Relaxed structures from a DFT study of P on Ge's site at the Lomer edge dislocation in Ge (Fd-3m)

They can include metastable forms and reference structures, such as a clean host or a free molecule. Learned potentials proposed many of the starting structures, and made any amorphous part.

The defect in the dipole's cell (Ge559P, charge +1), relaxed in r2SCAN:
560
Lattice="19.962 -20.1924 -2.0262 19.9653 20.1924 1.9898 0 0 16.0607" pbc="T T T"
Ge 20.053 -18.037 -0.017
Ge 22.156 -16.591 -0.021
Ge 18.178 -16.549 -0.016
Ge 20.49 -12.271 -0.019
Ge 24.501 -12.27 -0.024
Ge 16.589 -12.21 -0.012
Ge 12.642 -12.106 -0.021
Ge 10.644 -10.764 -0.013
Ge 14.652 -10.781 -0.024
Ge 18.561 -10.792 -0.016
Ge 22.499 -10.819 -0.022
Ge 26.569 -10.845 -0.026
Ge 8.647 -6.774 -0.008
Ge 12.641 -6.772 -0.011
Ge 16.516 -6.611 -0.013
Ge 20.392 -6.492 -0.019
Ge 24.425 -6.449 -0.024
Ge 28.557 -6.304 -0.027
Ge 32.661 -6.304 -0.03
Ge 10.643 -5.475 -0.01
Ge 6.783 -5.266 -0.008
Ge 14.505 -5.266 -0.012
Ge 18.352 -5.059 -0.017
Ge 22.332 -5.033 -0.021
Ge 26.398 -4.953 -0.025
Ge 34.818 -4.954 -0.032
Ge 30.608 -4.772 -0.027
Ge 9.399 -1.312 -0.009
Ge 11.89 -1.313 -0.01
Ge 5.638 -0.823 -0.004
Ge 15.65 -0.822 -0.016
Ge 1.608 -0.749 -0.002
Ge 19.681 -0.749 -0.018
Ge 23.72 -0.694 -0.022
Ge 37.498 -0.693 -0.036
Ge 27.823 -0.544 -0.037
Ge 33.396 -0.544 -0.044
Ge 19.689 -19.445 1.99
Ge 22.338 -15.157 1.987
Ge 18.36 -15.132 1.991
Ge 20.398 -13.697 1.988
Ge 24.427 -13.736 1.984
Ge 16.523 -13.582 1.994
Ge 10.644 -9.43 1.997
Ge 14.653 -9.438 1.987
Ge 18.559 -9.399 1.992
Ge 22.499 -9.367 1.985
Ge 26.569 -9.34 1.982
Ge 30.608 -9.332 1.979
Ge 8.632 -8.107 1.998
Ge 12.656 -8.106 1.994
Ge 16.58 -7.989 1.989
Ge 20.486 -7.919 1.989
Ge 24.5 -7.916 1.983
Ge 28.582 -7.823 1.981
Ge 10.644 -4.175 1.999
Ge 6.871 -3.907 2
Ge 14.418 -3.906 1.996
Ge 18.167 -3.644 1.991
Ge 22.151 -3.599 1.986
Ge 26.268 -3.485 1.977
Ge 34.95 -3.485 1.971
Ge 30.609 -3.231 1.977
Ge 8.872 -2.6 1.998
Ge 12.416 -2.602 1.998
Ge 5.194 -2.221 2.003
Ge 16.094 -2.22 1.992
Ge 20.043 -2.157 1.99
Ge 24.066 -2.109 1.986
Ge 37.151 -2.109 1.972
Ge 28.241 -1.957 1.979
Ge 32.976 -1.957 1.972
Ge 8.276 1.971 2.001
Ge 13.013 1.971 1.994
Ge 4.109 2.111 2.005
Ge 17.181 2.112 1.99
Ge 21.2 2.155 1.987
Ge 25.147 2.219 1.987
Ge 36.071 2.22 1.977
Ge 28.825 2.601 1.988
Ge 32.393 2.599 1.988
Ge 10.643 3.241 1.998
Ge 6.305 3.497 2.001
Ge 14.983 3.496 1.994
Ge 19.095 3.602 1.99
Ge 23.075 3.642 1.988
Ge 26.823 3.905 1.986
Ge 34.394 3.905 1.982
Ge 30.609 4.156 1.968
Ge 8.62 7.829 1.999
Ge 12.671 7.829 1.996
Ge 16.752 7.922 1.993
Ge 20.764 7.921 1.988
Ge 24.664 7.982 1.985
Ge 28.613 8.085 1.973
Ge 10.645 9.338 1.998
Ge 14.683 9.347 1.995
Ge 18.753 9.372 1.991
Ge 22.692 9.402 1.985
Ge 26.601 9.41 1.973
Ge 24.739 13.581 1.984
Ge 16.83 13.743 1.993
Ge 20.862 13.701 1.989
Ge 22.901 15.132 1.987
Ge 18.921 15.16 1.99
Ge 20.054 -18.037 3.997
Ge 18.177 -16.55 3.997
Ge 22.157 -16.591 3.994
Ge 20.492 -12.27 3.997
Ge 24.502 -12.269 3.991
Ge 16.588 -12.211 4.001
Ge 12.655 -12.09 4.003
Ge 10.644 -10.766 4.005
Ge 14.66 -10.769 4.002
Ge 18.561 -10.793 3.999
Ge 22.501 -10.818 3.993
Ge 26.57 -10.844 3.99
Ge 8.648 -6.778 4.007
Ge 12.64 -6.777 4.003
Ge 16.511 -6.62 4.001
Ge 20.391 -6.492 3.995
Ge 24.426 -6.446 3.989
Ge 28.557 -6.302 3.987
Ge 32.66 -6.302 3.984
Ge 10.643 -5.478 4.005
Ge 6.784 -5.269 4.007
Ge 14.504 -5.269 4.003
Ge 18.347 -5.065 3.998
Ge 22.331 -5.033 3.994
Ge 26.4 -4.949 3.987
Ge 34.816 -4.949 3.981
Ge 30.608 -4.769 3.985
Ge 9.399 -1.313 4.005
Ge 11.89 -1.313 4.005
Ge 5.639 -0.824 4.011
Ge 15.649 -0.822 3.999
Ge 1.61 -0.748 4.013
Ge 19.679 -0.748 3.997
Ge 23.719 -0.694 3.994
Ge 37.499 -0.692 3.98
Ge 27.823 -0.552 3.991
Ge 33.395 -0.551 3.985
Ge 7.867 0.555 4.009
Ge 13.421 0.555 4.002
Ge 3.764 0.694 4.013
Ge 17.523 0.695 3.998
Ge 21.562 0.747 3.994
Ge 25.595 0.823 3.994
Ge 35.624 0.824 3.983
Ge 29.362 1.31 3.991
Ge 31.855 1.309 3.991
Ge 10.645 4.777 4.006
Ge 6.437 4.959 4.009
Ge 14.853 4.959 4.002
Ge 18.915 5.036 3.997
Ge 22.893 5.059 3.995
Ge 26.741 5.268 3.992
Ge 34.477 5.268 3.988
Ge 30.61 5.479 3.977
Ge 8.594 6.31 4.007
Ge 12.695 6.31 4.004
Ge 16.824 6.455 4.001
Ge 20.855 6.495 3.996
Ge 24.729 6.61 3.991
Ge 28.609 6.768 3.989
Ge 32.609 6.77 3.985
Ge 18.755 10.825 3.999
Ge 22.695 10.794 3.993
Ge 26.601 10.753 3.984
Ge 14.685 10.852 4.002
Ge 24.674 12.203 3.987
Ge 16.753 12.276 4
Ge 20.766 12.273 3.995
Ge 12.671 12.369 4.004
Ge 23.088 16.548 3.996
Ge 19.104 16.594 3.998
Ge 21.21 18.036 3.996
Ge 19.689 -19.445 6.004
Ge 22.338 -15.157 6.002
Ge 18.36 -15.132 6.005
Ge 20.398 -13.697 6.003
Ge 24.427 -13.736 5.999
Ge 16.523 -13.582 6.008
Ge 10.644 -9.431 6.013
Ge 14.653 -9.437 6.015
Ge 18.559 -9.398 6.007
Ge 22.5 -9.364 6.001
Ge 26.57 -9.339 5.997
Ge 30.608 -9.33 5.994
Ge 8.632 -8.107 6.016
Ge 12.655 -8.106 6.012
Ge 16.58 -7.989 6.012
Ge 20.487 -7.918 6.004
Ge 24.502 -7.913 5.999
Ge 28.582 -7.821 5.996
Ge 10.644 -4.176 6.012
Ge 6.871 -3.907 6.014
Ge 14.418 -3.907 6.01
Ge 18.166 -3.644 6.003
Ge 22.149 -3.6 6.001
Ge 26.265 -3.491 5.997
Ge 34.953 -3.491 5.991
Ge 30.61 -3.235 5.994
Ge 8.872 -2.6 6.013
Ge 12.416 -2.602 6.012
Ge 5.194 -2.221 6.018
Ge 16.094 -2.22 6.006
Ge 20.042 -2.157 6.003
Ge 24.064 -2.111 6.001
Ge 37.152 -2.11 5.987
Ge 28.237 -1.969 5.998
Ge 32.98 -1.969 5.991
Ge 8.276 1.971 6.016
Ge 13.013 1.971 6.009
Ge 4.109 2.112 6.02
Ge 17.18 2.112 6.005
Ge 21.199 2.155 6.002
Ge 25.148 2.22 6
Ge 36.07 2.222 5.989
Ge 28.833 2.604 5.994
Ge 32.385 2.602 5.994
Ge 10.643 3.241 6.013
Ge 6.306 3.497 6.016
Ge 14.982 3.496 6.01
Ge 19.094 3.602 6.005
Ge 23.075 3.641 6.002
Ge 26.827 3.903 5.996
Ge 34.389 3.903 5.993
Ge 30.609 4.171 5.994
Ge 8.621 7.83 6.014
Ge 12.671 7.83 6.012
Ge 16.751 7.923 6.008
Ge 20.763 7.923 6.003
Ge 24.664 7.981 5.999
Ge 28.599 8.101 5.997
Ge 10.645 9.339 6.013
Ge 14.682 9.348 6.01
Ge 18.752 9.373 6.007
Ge 22.692 9.4 6
Ge 26.593 9.421 5.998
Ge 24.744 13.572 5.998
Ge 16.829 13.745 6.006
Ge 20.862 13.7 6.004
Ge 22.906 15.126 6.001
Ge 18.922 15.16 6.005
Ge 20.053 -18.037 8.012
Ge 22.156 -16.591 8.009
Ge 18.178 -16.55 8.011
Ge 20.49 -12.27 8.011
Ge 24.501 -12.269 8.007
Ge 16.589 -12.21 8.014
Ge 12.642 -12.106 8.028
Ge 10.644 -10.764 8.024
Ge 14.652 -10.78 8.026
Ge 18.561 -10.791 8.014
Ge 22.5 -10.818 8.008
Ge 26.569 -10.844 8.005
Ge 8.647 -6.774 8.022
Ge 12.641 -6.772 8.018
Ge 16.516 -6.611 8.015
Ge 20.392 -6.491 8.011
Ge 24.427 -6.446 8.008
Ge 28.557 -6.302 8.004
Ge 32.66 -6.302 8.002
Ge 10.643 -5.475 8.02
Ge 6.783 -5.266 8.022
Ge 14.505 -5.266 8.018
Ge 18.352 -5.059 8.012
Ge 22.332 -5.032 8.01
Ge 26.4 -4.949 8.008
Ge 34.815 -4.949 8.001
Ge 30.608 -4.769 8.003
Ge 9.399 -1.313 8.02
Ge 11.89 -1.313 8.019
Ge 5.639 -0.824 8.026
Ge 15.649 -0.823 8.014
Ge 1.61 -0.749 8.027
Ge 19.679 -0.749 8.011
Ge 23.719 -0.694 8.009
Ge 37.499 -0.693 7.994
Ge 27.823 -0.552 8.004
Ge 33.395 -0.551 7.997
Ge 7.866 0.555 8.023
Ge 13.421 0.555 8.016
Ge 3.764 0.694 8.027
Ge 17.524 0.694 8.012
Ge 21.562 0.747 8.008
Ge 25.594 0.822 8.006
Ge 35.624 0.824 7.995
Ge 29.362 1.309 7.997
Ge 31.855 1.31 7.997
Ge 10.645 4.777 8.021
Ge 6.437 4.959 8.024
Ge 14.853 4.959 8.017
Ge 18.915 5.036 8.012
Ge 22.893 5.059 8.008
Ge 26.741 5.268 8.001
Ge 34.477 5.268 7.997
Ge 30.61 5.479 8.011
Ge 8.594 6.31 8.022
Ge 12.695 6.31 8.019
Ge 16.824 6.455 8.016
Ge 20.855 6.495 8.011
Ge 24.729 6.61 8.005
Ge 28.609 6.768 8.004
Ge 32.609 6.769 8.001
Ge 18.754 10.827 8.014
Ge 22.694 10.795 8.007
Ge 26.6 10.753 8.012
Ge 14.684 10.853 8.018
Ge 24.674 12.203 8.01
Ge 16.751 12.28 8.016
Ge 20.765 12.275 8.011
Ge 12.67 12.371 8.019
Ge 23.088 16.548 8.008
Ge 19.105 16.593 8.013
Ge 21.211 18.035 8.009
Ge 19.686 -19.445 10.019
Ge 22.336 -15.158 10.017
Ge 18.359 -15.134 10.02
Ge 20.397 -13.698 10.019
Ge 24.426 -13.737 10.014
Ge 16.529 -13.576 10.023
Ge 10.644 -9.423 10.027
Ge 14.66 -9.424 10.023
Ge 18.56 -9.397 10.021
Ge 22.5 -9.366 10.016
Ge 26.57 -9.34 10.012
Ge 30.608 -9.331 10.01
Ge 8.63 -8.102 10.03
Ge 12.657 -8.101 10.026
Ge 16.586 -7.98 10.023
Ge 20.488 -7.918 10.019
Ge 24.501 -7.916 10.014
Ge 28.582 -7.823 10.011
Ge 10.644 -4.174 10.028
Ge 6.871 -3.905 10.03
Ge 14.419 -3.905 10.026
Ge 18.168 -3.642 10.02
Ge 22.151 -3.599 10.017
Ge 26.269 -3.485 10.018
Ge 34.949 -3.485 10.011
Ge 30.609 -3.23 10.012
Ge 8.872 -2.599 10.028
Ge 12.416 -2.6 10.027
Ge 5.193 -2.22 10.033
Ge 16.095 -2.219 10.022
Ge 20.044 -2.155 10.02
Ge 24.066 -2.109 10.017
Ge 37.15 -2.108 10.002
Ge 28.241 -1.956 10.017
Ge 32.975 -1.956 10.01
Ge 8.276 1.971 10.031
Ge 13.013 1.971 10.024
Ge 4.109 2.111 10.035
Ge 17.181 2.112 10.02
Ge 21.2 2.154 10.016
Ge 25.147 2.219 10.012
Ge 36.071 2.22 10.002
Ge 28.825 2.601 10
Ge 32.393 2.599 10.001
Ge 10.643 3.241 10.028
Ge 6.305 3.496 10.031
Ge 14.983 3.496 10.024
Ge 19.095 3.602 10.02
Ge 23.074 3.642 10.016
Ge 26.823 3.905 10.006
Ge 34.394 3.905 10.003
Ge 30.61 4.156 10.02
Ge 8.62 7.83 10.029
Ge 12.671 7.83 10.027
Ge 16.752 7.922 10.023
Ge 20.764 7.922 10.018
Ge 24.664 7.982 10.011
Ge 28.613 8.085 10.02
Ge 10.645 9.339 10.028
Ge 14.682 9.348 10.025
Ge 18.752 9.373 10.021
Ge 22.692 9.402 10.015
Ge 26.601 9.41 10.023
Ge 24.738 13.582 10.013
Ge 16.828 13.746 10.026
Ge 20.861 13.702 10.019
Ge 22.901 15.133 10.016
Ge 18.921 15.161 10.021
Ge 20.037 -18.037 12.028
Ge 22.146 -16.591 12.025
Ge 18.156 -16.548 12.028
Ge 20.492 -12.27 12.027
Ge 24.501 -12.27 12.022
Ge 16.591 -12.209 12.031
Ge 12.66 -12.074 12.034
Ge 10.644 -10.757 12.035
Ge 14.669 -10.76 12.032
Ge 18.563 -10.79 12.03
Ge 22.5 -10.819 12.023
Ge 26.569 -10.845 12.02
Ge 8.647 -6.772 12.037
Ge 12.641 -6.77 12.034
Ge 16.516 -6.611 12.031
Ge 20.392 -6.491 12.026
Ge 24.425 -6.449 12.022
Ge 28.557 -6.304 12.019
Ge 32.661 -6.304 12.016
Ge 10.643 -5.474 12.036
Ge 6.782 -5.265 12.038
Ge 14.506 -5.265 12.033
Ge 18.352 -5.059 12.028
Ge 22.332 -5.033 12.025
Ge 26.398 -4.953 12.02
Ge 34.818 -4.954 12.014
Ge 30.608 -4.772 12.016
Ge 9.399 -1.312 12.036
Ge 11.89 -1.312 12.035
Ge 5.638 -0.823 12.042
Ge 15.65 -0.822 12.03
Ge 1.608 -0.748 12.044
Ge 19.682 -0.748 12.028
Ge 23.721 -0.695 12.025
Ge 37.498 -0.693 12.011
Ge 27.823 -0.544 12.033
Ge 33.396 -0.544 12.027
Ge 7.865 0.555 12.039
Ge 13.422 0.556 12.032
Ge 3.762 0.694 12.043
Ge 17.526 0.695 12.028
Ge 21.566 0.748 12.024
Ge 25.595 0.824 12.02
Ge 35.624 0.825 12.009
Ge 29.368 1.324 12.008
Ge 31.85 1.324 12.009
Ge 10.645 4.777 12.035
Ge 6.436 4.959 12.039
Ge 14.854 4.958 12.032
Ge 18.917 5.035 12.027
Ge 22.893 5.057 12.023
Ge 26.729 5.269 12.01
Ge 34.488 5.268 12.007
Ge 8.593 6.31 12.037
Ge 12.695 6.31 12.034
Ge 16.825 6.455 12.031
Ge 20.855 6.495 12.027
Ge 24.721 6.616 12.02
Ge 28.601 6.759 12.044
Ge 32.616 6.759 12.04
Ge 18.754 10.825 12.029
Ge 22.693 10.796 12.022
Ge 26.593 10.766 12.019
Ge 14.684 10.852 12.033
Ge 24.667 12.212 12.02
Ge 16.752 12.276 12.031
Ge 20.764 12.275 12.026
Ge 12.671 12.369 12.034
Ge 23.087 16.55 12.025
Ge 19.104 16.594 12.029
Ge 21.209 18.037 12.025
Ge 30.609 5.457 12.05
Ge 19.686 -19.445 14.036
Ge 22.336 -15.158 14.033
Ge 18.359 -15.134 14.037
Ge 20.397 -13.698 14.033
Ge 24.426 -13.737 14.029
Ge 16.53 -13.576 14.04
Ge 10.644 -9.423 14.044
Ge 14.66 -9.424 14.041
Ge 18.56 -9.398 14.038
Ge 22.5 -9.367 14.031
Ge 26.57 -9.341 14.027
Ge 30.608 -9.332 14.025
Ge 8.63 -8.102 14.044
Ge 12.657 -8.101 14.041
Ge 16.586 -7.98 14.04
Ge 20.488 -7.918 14.034
Ge 24.501 -7.916 14.029
Ge 28.582 -7.824 14.026
Ge 10.644 -4.174 14.044
Ge 6.871 -3.905 14.045
Ge 14.419 -3.905 14.042
Ge 18.168 -3.642 14.036
Ge 22.15 -3.6 14.032
Ge 26.264 -3.492 14.028
Ge 34.955 -3.493 14.022
Ge 30.61 -3.239 14.025
Ge 8.872 -2.599 14.044
Ge 12.416 -2.6 14.043
Ge 5.193 -2.22 14.049
Ge 16.095 -2.219 14.038
Ge 20.044 -2.156 14.035
Ge 24.065 -2.111 14.032
Ge 37.152 -2.111 14.018
Ge 28.239 -1.971 14.028
Ge 32.978 -1.972 14.022
Ge 8.274 1.971 14.047
Ge 13.016 1.971 14.04
Ge 17.189 2.112 14.036
Ge 21.217 2.155 14.032
Ge 25.178 2.218 14.03
Ge 36.041 2.219 14.02
Ge 28.86 2.633 14.025
Ge 32.357 2.633 14.025
Ge 10.643 3.242 14.043
Ge 6.301 3.496 14.047
Ge 14.987 3.496 14.04
Ge 19.106 3.602 14.035
Ge 23.096 3.644 14.032
Ge 26.838 3.932 14.027
Ge 34.379 3.93 14.024
P 30.609 4.16 14.024
Ge 8.62 7.829 14.045
Ge 12.671 7.829 14.042
Ge 16.752 7.922 14.038
Ge 20.762 7.922 14.033
Ge 24.661 7.984 14.029
Ge 28.593 8.118 14.027
Ge 10.645 9.338 14.043
Ge 14.682 9.347 14.04
Ge 18.751 9.373 14.036
Ge 22.689 9.403 14.03
Ge 26.583 9.431 14.028
Ge 24.738 13.582 14.029
Ge 16.83 13.743 14.039
Ge 20.862 13.701 14.034
Ge 22.901 15.133 14.032
Ge 18.921 15.16 14.035
Ge 4.101 2.112 14.051
Ge 13.422 0.555 16.047
Ge 17.526 0.694 16.044
Ge 21.565 0.747 16.041
Ge 25.595 0.824 16.041
Ge 35.624 0.825 16.03
Ge 29.367 1.324 16.04
Ge 31.85 1.323 16.04
Ge 14.854 4.958 16.047
Ge 18.917 5.035 16.042
Ge 22.894 5.057 16.04
Ge 26.729 5.27 16.044
Ge 34.487 5.269 16.039
Ge 30.61 5.455 15.997
Ge 12.695 6.309 16.049
Ge 16.825 6.455 16.046
Ge 20.855 6.494 16.041
Ge 24.721 6.616 16.037
Ge 28.602 6.758 16.01
Ge 32.615 6.76 16.007
Ge 18.754 10.825 16.044
Ge 22.694 10.796 16.039
Ge 26.593 10.766 16.038
Ge 14.685 10.851 16.048
Ge 24.667 12.212 16.038
Ge 16.752 12.276 16.046
Ge 20.764 12.274 16.041
Ge 12.671 12.369 16.049
Ge 23.087 16.55 16.041
Ge 19.105 16.592 16.044
Ge 21.21 18.036 16.041
Ge 7.866 0.555 16.055
Ge 3.762 0.693 16.059
Ge 10.645 4.777 16.051
Ge 6.436 4.959 16.054
Ge 8.593 6.31 16.052
